Relaxed crystal structures

Sr3Mg4Sn4 (Immm), relaxed in r2SCAN:
{"group": "Immm", "cell": {"a": 4.917, "b": 7.83, "c": 16.22}, "sites": [["Sr", "2a", 0, 0, 0], ["Sr", "4j", 0.5, 0, 0.381], ["Mg", "8l", 0, 0.3023, 0.3284], ["Sn", "4h", 0, 0.1888, 0.5], ["Sn", "4i", 0, 0, 0.2182]]}

SrMgSi (Pnma), relaxed in r2SCAN:
{"group": "Pnma", "cell": {"a": 7.82, "b": 4.597, "c": 8.474}, "sites": [["Sr", "4c", 0.0141, 0.25, 0.6841], ["Mg", "4c", 0.1427, 0.25, 0.0645], ["Si", "4c", 0.2824, 0.25, 0.3922]]}

SrMgSi (P4/nmm), relaxed in r2SCAN:
{"group": "P4/nmm", "origin": 2, "cell": {"a": 4.535, "c": 7.536}, "sites": [["Sr", "2c", 0.25, 0.25, 0.3402], ["Mg", "2a", 0.75, 0.25, 0], ["Si", "2c", 0.25, 0.25, 0.7832]]}

Sr2MgSi2 (P4/mbm), relaxed in r2SCAN:
{"group": "P4/mbm", "cell": {"a": 7.507, "c": 4.798}, "sites": [["Sr", "4h", 0.1759, 0.6759, 0.5], ["Mg", "2a", 0, 0, 0], ["Si", "4g", 0.3869, 0.8869, 0]]}

Sr15Mg16Si16 (I4mm), relaxed in r2SCAN:
{"group": "I4mm", "cell": {"a": 12.771, "c": 15.124}, "sites": [["Sr", "2a", 0, 0, 0.67], ["Sr", "4b", 0, 0.5, 0.1714], ["Sr", "8c", 0.2507, 0.2507, 0.1706], ["Sr", "8d", 0.2387, 0, 0.3234], ["Sr", "8d", 0.248, 0, 0.8338], ["Mg", "8c", 0.1208, 0.1208, 0.0099], ["Mg", "8c", 0.1248, 0.1248, 0.5021], ["Mg", "16e", 0.3771, 0.1257, -0.0013], ["Si", "2a", 0, 0, 0.401], ["Si", "2a", 0, 0, 0.8931], ["Si", "4b", 0, 0.5, 0.3888], ["Si", "8c", 0.2493, 0.2493, 0.3921], ["Si", "8d", 0.2574, 0, 0.1062], ["Si", "8d", 0.2504, 0, 0.6108]]}

Sr11Mg24Sb24 (R-3), relaxed in r2SCAN:
{"group": "R-3", "cell": {"a": 16.345, "c": 23.579}, "sites": [["Sr", "6c", 0, 0, 0.3328], ["Sr", "9e", 0.5, 0, 0], ["Sr", "18f", 0.3309, 0.1648, 0.0003], ["Mg", "18f", 0.1684, 0.1679, 0.2081], ["Mg", "18f", 0.6679, 0.6671, 0.2084], ["Mg", "18f", 0.5042, 0.3337, 0.2117], ["Mg", "18f", 0.3342, 0.5004, 0.2093], ["Sb", "18f", 0.1686, 0.1683, 0.0861], ["Sb", "18f", 0.667, 0.6683, 0.0851], ["Sb", "18f", 0.5007, 0.3337, 0.0865], ["Sb", "18f", 0.3341, 0.5003, 0.0861]]}

Sr14Mg27Sb28 (P3), relaxed in r2SCAN:
{"group": "P3", "cell": {"a": 12.475, "c": 15.748}, "sites": [["Sr", "1a", 0, 0, 0], ["Sr", "3d", 0.2859, 0.8565, -0.0021], ["Sr", "3d", 0.7141, 0.1425, -0.0001], ["Sr", "1a", 0, 0, 0.4972], ["Sr", "3d", 0.2865, 0.8539, 0.4953], ["Sr", "3d", 0.715, 0.143, 0.4972], ["Mg", "3d", 0.1944, 0.2406, 0.3123], ["Mg", "3d", 0.4775, 0.093, 0.3121], ["Mg", "1b", "1/3", "2/3", 0.8128], ["Mg", "3d", 0.1902, 0.2378, 0.8114], ["Mg", "3d", 0.4761, 0.0957, 0.8115], ["Mg", "1c", "2/3", "1/3", 0.1845], ["Mg", "3d", 0.8094, 0.762, 0.1846], ["Mg", "3d", 0.514, 0.8923, 0.1898], ["Mg", "1c", "2/3", "1/3", 0.6845], ["Mg", "3d", 0.8095, 0.7619, 0.6843], ["Mg", "3d", 0.5242, 0.9052, 0.6843], ["Sb", "1b", "1/3", "2/3", 0.118], ["Sb", "3d", 0.1919, 0.2401, 0.1281], ["Sb", "3d", 0.4763, 0.0934, 0.128], ["Sb", "1b", "1/3", "2/3", 0.6284], ["Sb", "3d", 0.1901, 0.2381, 0.6267], ["Sb", "3d", 0.4759, 0.0951, 0.6267], ["Sb", "1c", "2/3", "1/3", 0.3688], ["Sb", "3d", 0.8082, 0.7622, 0.3689], ["Sb", "3d", 0.524, 0.9049, 0.3705], ["Sb", "1c", "2/3", "1/3", 0.8694], ["Sb", "3d", 0.8098, 0.7621, 0.8691], ["Sb", "3d", 0.5246, 0.9058, 0.8683]]}

Sr2MgSb2 (Cmc21), relaxed in r2SCAN:
{"group": "Cmc2_1", "cell": {"a": 4.772, "b": 17.893, "c": 8.036}, "sites": [["Sr", "4a", 0, 0.2971, 0.48], ["Sr", "4a", 0, 0.4696, 0.1498], ["Mg", "4a", 0, 0.0945, 0.3033], ["Sb", "4a", 0, 0.0632, -0.0596], ["Sb", "4a", 0, 0.3289, -0.1097]]}

Sr31Mg16Sb32 (Cm), relaxed in r2SCAN:
{"group": "Cm", "cell": {"a": 15.832, "b": 19.175, "c": 17.896, "beta": 89.85}, "sites": [["Sr", "2a", 0.1879, 0, 0.3126], ["Sr", "2a", 0.74, 0, 0.2971], ["Sr", "4b", 0.2261, 0.2508, 0.2997], ["Sr", "2a", 0.4705, 0, 0.7016], ["Sr", "2a", 0.9816, 0, 0.7024], ["Sr", "4b", 0.4747, 0.2493, 0.7033], ["Sr", "4b", 0.2236, 0.1263, 0.7976], ["Sr", "4b", 0.2251, 0.3739, 0.7965], ["Sr", "4b", 0.4728, 0.1233, 0.2056], ["Sr", "4b", 0.473, 0.3744, 0.2033], ["Sr", "2a", 0.5624, 0, 0.4656], ["Sr", "4b", 0.0657, 0.2517, 0.4758], ["Sr", "2a", 0.3092, 0, 0.5238], ["Sr", "2a", 0.8195, 0, 0.5307], ["Sr", "4b", 0.3149, 0.2512, 0.529], ["Sr", "4b", 0.0626, 0.1251, 0.9738], ["Sr", "4b", 0.0625, 0.3752, 0.9726], ["Sr", "4b", 0.3119, 0.1248, 0.0302], ["Sr", "4b", 0.3122, 0.3751, 0.029], ["Mg", "2a", 0.1404, 0, 0.0977], ["Mg", "2a", 0.64, 0, 0.0965], ["Mg", "4b", 0.1393, 0.2501, 0.0977], ["Mg", "2a", 0.3892, 0, 0.9059], ["Mg", "2a", 0.8901, 0, 0.9052], ["Mg", "4b", 0.3902, 0.2498, 0.9062], ["Mg", "4b", 0.1378, 0.1168, 0.5895], ["Mg", "4b", 0.1424, 0.3768, 0.5948], ["Mg", "4b", 0.3884, 0.1262, 0.4057], ["Mg", "4b", 0.4051, 0.3782, 0.4098], ["Sb", "2a", 0.4569, 0, 0.0647], ["Sb", "2a", 0.9561, 0, 0.0647], ["Sb", "4b", 0.4561, 0.2494, 0.0652], ["Sb", "2a", 0.2063, 0, 0.9382], ["Sb", "2a", 0.7069, 0, 0.9366], ["Sb", "4b", 0.2067, 0.2501, 0.9378], ["Sb", "4b", 0.4576, 0.1233, 0.5631], ["Sb", "4b", 0.4572, 0.3733, 0.5678], ["Sb", "4b", 0.2072, 0.129, 0.4383], ["Sb", "4b", 0.212, 0.3772, 0.4367], ["Sb", "2a", 0.4189, 0, 0.3302], ["Sb", "2a", 0.9492, 0, 0.3306], ["Sb", "4b", 0.437, 0.2506, 0.3317], ["Sb", "2a", 0.1926, 0, 0.6752], ["Sb", "2a", 0.6838, 0, 0.6724], ["Sb", "4b", 0.1817, 0.2488, 0.6684], ["Sb", "4b", 0.4334, 0.1249, 0.8305], ["Sb", "4b", 0.4347, 0.3749, 0.8305], ["Sb", "4b", 0.183, 0.125, 0.1733], ["Sb", "4b", 0.1836, 0.3755, 0.1725]]}

Sr9Mg4Sb9 (Pbam), relaxed in r2SCAN:
{"group": "Pbam", "cell": {"a": 23.492, "b": 13.118, "c": 4.807}, "sites": [["Sr", "2b", 0, 0, 0.5], ["Sr", "4g", 0.1339, 0.1424, 0], ["Sr", "4g", 0.0934, 0.4583, 0], ["Sr", "4g", 0.2595, 0.3884, 0], ["Sr", "4h", 0.3935, 0.2337, 0.5], ["Mg", "4h", 0.0419, 0.289, 0.5], ["Mg", "4h", 0.2398, 0.1302, 0.5], ["Sb", "2d", 0, 0.5, 0.5], ["Sb", "4g", 0.496, 0.303, 0], ["Sb", "4h", 0.3484, 0.4731, 0.5], ["Sb", "4h", 0.1636, 0.3164, 0.5], ["Sb", "4g", 0.3039, 0.1374, 0]]}

Sr6Mg13Sb13 (P-3), relaxed in r2SCAN:
{"group": "P-3", "cell": {"a": 17.016, "c": 7.858}, "sites": [["Sr", "6g", 0.2279, 0.9241, 0.0001], ["Sr", "6g", 0.5386, 0.1536, -0.0013], ["Mg", "2d", "2/3", "1/3", 0.6275], ["Mg", "6g", 0.1262, 0.1768, 0.6308], ["Mg", "6g", 0.3566, 0.1018, 0.6253], ["Mg", "6g", 0.5899, 0.0253, 0.6279], ["Mg", "6g", 0.2818, 0.7951, 0.6279], ["Sb", "2d", "2/3", "1/3", 0.2577], ["Sb", "6g", 0.1285, 0.18, 0.2595], ["Sb", "6g", 0.3595, 0.1029, 0.2553], ["Sb", "6g", 0.5898, 0.0255, 0.2582], ["Sb", "6g", 0.2819, 0.7949, 0.2583]]}
